Relaxed structures: Fm-3m PtSn2(111) on R-3m Ca2AsI(0001)

2 cells of PtSn2(111) on 2 of Ca2AsI(0001), with [10-1] along [11-20]; the film is strained by −4.2% and −4.2% in the plane and +6.0% along its normal. The learned potential PET-MAD placed the film on the substrate, for up to three pairs of terminations. DFT then relaxed up to 6 Å on each side of the interface, with the rest of the substrate held and the rest of the film rigid, and the same atoms of each slab alone.

The interface (6 As, 12 Ca, 6 I, 8 Pt and 16 Sn atoms), relaxed in r2SCAN+rVV10:
48
Lattice="-2.186 3.7862 0 -6.5579 -3.7862 0 0 0 51.84" pbc="T T F"
I -2.314 1.185 6.71
Ca -2.337 3.697 8.724
Ca -4.257 0.061 8.915
As -6.56 -1.265 10.143
As -4.376 2.517 10.402
Ca -6.616 1.226 11.668
Ca -2.135 1.288 11.751
I -4.372 0 13.96
I 0 0 13.96
Ca -6.558 -1.262 16.219
Ca -2.186 -1.262 16.219
As -4.372 -2.524 17.662
As -2.186 1.262 17.662
Ca -4.372 0 19.105
Ca 0 0 19.105
I -6.558 -1.262 21.364
I -2.186 -1.262 21.364
Ca -4.34 -2.505 23.628
Ca -2.223 1.242 23.579
As -6.551 -3.781 24.941
As -4.385 -0.006 25.128
Ca -6.646 -1.312 26.405
Ca -2.091 -1.206 26.532
I -2.107 1.307 28.496
Sn -4.6 -0.149 31.177
Sn -2.357 3.671 31.305
Pt -4.621 2.363 32.423
Pt -6.786 -1.41 32.502
Sn -2.448 1.093 33.312
Sn -6.781 1.117 33.358
Sn -6.738 -1.384 35.219
Sn -4.548 2.404 35.186
Pt -2.366 1.14 36.244
Pt -6.725 1.147 36.272
Sn -4.545 -0.118 37.275
Sn -2.359 3.668 37.275
Sn -6.73 1.144 39.123
Sn -2.358 1.144 39.123
Pt -4.545 -0.118 40.176
Pt -2.359 3.668 40.176
Sn -6.732 -1.38 41.214
Sn -4.546 2.406 41.214
Sn -4.547 -0.116 43.08
Sn -2.361 3.67 43.08
Pt -6.733 -1.376 43.987
Pt -4.547 2.41 43.987
Sn -6.733 1.147 45.161
Sn -2.361 1.147 45.161

The slab of R-3m Ca2AsI(0001) alone (6 As, 12 Ca and 6 I atoms), relaxed in r2SCAN+rVV10:
24
Lattice="-2.186 3.7862 0 -6.5579 -3.7862 0 0 0 35.84" pbc="T T F"
I -2.314 1.185 6.968
Ca -2.337 3.697 8.982
Ca -4.257 0.061 9.173
As -6.56 -1.265 10.402
As -4.376 2.517 10.66
Ca -6.616 1.226 11.927
Ca -2.135 1.288 12.009
I -4.372 0 14.218
I 0 0 14.218
Ca -6.558 -1.262 16.477
Ca -2.186 -1.262 16.477
As -4.372 -2.524 17.92
As -2.186 1.262 17.92
Ca -4.372 0 19.363
Ca 0 0 19.363
I -6.558 -1.262 21.622
I -2.186 -1.262 21.622
Ca -2.237 1.231 23.841
Ca -6.501 1.293 23.924
As -8.738 0.002 25.182
As -4.373 -0.002 25.45
Ca -6.676 -1.331 26.652
Ca -4.22 2.61 26.852
I -2.042 1.344 28.872

The strained slab of Fm-3m PtSn2(111) alone (8 Pt and 16 Sn atoms), relaxed in r2SCAN+rVV10:
24
Lattice="-2.186 3.7862 0 -6.5579 -3.7862 0 0 0 28" pbc="T T F"
Sn -4.568 -0.132 7.062
Sn -2.382 3.654 7.062
Pt -6.812 -1.427 8.249
Pt -4.626 2.359 8.249
Sn -6.818 1.093 9.141
Sn -2.446 1.093 9.141
Sn -6.76 -1.399 11.001
Sn -4.574 2.387 11.001
Pt -6.759 1.126 12.04
Pt -2.387 1.126 12.04
Sn -4.577 -0.139 13.07
Sn -2.391 3.647 13.07
Sn -6.762 1.123 14.918
Sn -2.39 1.123 14.918
Pt -4.577 -0.139 15.971
Pt -2.391 3.647 15.971
Sn -6.764 -1.401 17.009
Sn -4.579 2.386 17.009
Sn -4.58 -0.137 18.874
Sn -2.394 3.649 18.874
Pt -6.766 -1.397 19.781
Pt -4.58 2.389 19.781
Sn -6.765 1.126 20.955
Sn -2.393 1.126 20.955
